Relaxed structures: β-Al0.25In0.5Ga1.25O3/β-Al1.25In0.5Ga0.25O3 on β-Al0.75In0.5Ga0.75O3(−201)

Each layer is strained to the substrate's lattice, and an alloy is one ordered cell. In a superlattice, the layers' middles were held while the interfaces relaxed.

A superlattice of the two layers (18 Al, 18 Ga, 12 In and 72 O atoms), relaxed in r2SCAN:
120
Lattice="15.0489 0 0 0 3.084 0 5.8792 0 28.329" pbc="T T T"
In 5.02 0 0.013
In 10.026 0 0.048
Al 2.19 1.542 0.011
O 13.471 0 0.913
O 11.175 1.542 1.036
O 3.137 0 1.079
O 5.782 1.542 1.185
O 0.854 1.542 1.276
O 8.31 0 1.358
Ga 15.076 0 1.852
Ga 7.441 1.542 1.903
Ga 3.411 0 2.949
Ga 11.127 1.542 2.889
O 10.261 0 3.419
O 2.61 1.542 3.554
O 12.786 1.542 3.587
O 15.363 0 3.719
O 5.065 0 3.804
O 7.477 1.542 3.751
In 8.587 0 4.8
In 13.472 0 4.802
Al 1.23 1.542 4.777
Ga 5.713 1.542 4.82
O 1.86 0 5.724
O 14.61 1.542 5.82
O 6.689 0 5.9
O 9.3 1.542 5.995
O 4.289 1.542 6.097
O 11.808 0 6.154
Ga 3.461 0 6.664
Ga 10.952 1.542 6.709
Ga 14.605 1.542 7.672
Ga 6.914 0 7.767
O 13.749 0 8.224
O 6.101 1.542 8.357
O 16.268 1.542 8.375
O 3.797 0 8.525
O 8.565 0 8.614
O 10.972 1.542 8.554
In 12.075 0 9.595
In 16.954 0 9.599
Al 4.72 1.542 9.575
Ga 9.208 1.542 9.626
O 5.349 0 10.528
O 3.053 1.542 10.61
O 10.179 0 10.69
O 12.779 1.542 10.795
O 15.285 0 10.939
O 7.777 1.542 10.889
Ga 6.955 0 11.463
Ga 14.434 1.542 11.5
Ga 3.036 1.542 12.459
Ga 10.41 0 12.554
O 17.222 0 12.986
O 9.592 1.542 13.129
O 4.682 1.542 13.199
O 7.286 0 13.321
O 14.454 1.542 13.345
O 12.055 0 13.416
In 5.386 0 14.403
In 15.566 0 14.379
Al 8.229 1.542 14.368
Ga 12.703 1.542 14.424
O 8.906 0 15.309
O 6.556 1.542 15.386
O 13.683 0 15.51
O 16.357 1.542 15.511
O 11.218 1.542 15.653
O 3.665 0 15.756
Al 10.483 0 16.157
Al 17.925 1.542 16.222
Ga 6.513 1.542 17.232
Al 13.895 0 17.308
O 5.628 0 17.706
O 13.15 1.542 17.788
O 10.798 0 17.947
O 8.168 1.542 17.929
O 17.824 1.542 18
O 15.473 0 18.139
In 18.975 0 19.036
Al 11.763 1.542 19.007
In 8.915 0 19.093
Al 16.154 1.542 19.055
O 12.446 0 19.939
O 10.099 1.542 20.044
O 17.106 0 20.135
O 4.766 1.542 20.144
O 14.765 1.542 20.28
O 7.138 0 20.403
Al 14.025 0 20.787
Al 6.341 1.542 20.861
Al 17.368 0 21.935
Ga 10.01 1.542 21.891
O 9.115 0 22.339
O 16.636 1.542 22.431
O 14.294 0 22.584
O 6.255 1.542 22.642
O 11.662 1.542 22.582
O 18.951 0 22.772
In 7.415 0 23.685
In 12.411 0 23.737
Al 15.249 1.542 23.651
Al 19.634 1.542 23.692
O 15.933 0 24.579
O 13.581 1.542 24.697
O 5.545 0 24.789
O 8.264 1.542 24.787
O 18.252 1.542 24.929
O 10.638 0 25.059
Al 17.508 0 25.432
Al 9.836 1.542 25.511
Ga 13.508 1.542 26.547
Al 5.801 0 26.593
O 12.618 0 27.025
O 20.119 1.542 27.1
O 17.779 0 27.232
O 15.175 1.542 27.201
O 9.75 1.542 27.292
O 7.389 0 27.415
Al 18.715 1.542 28.302
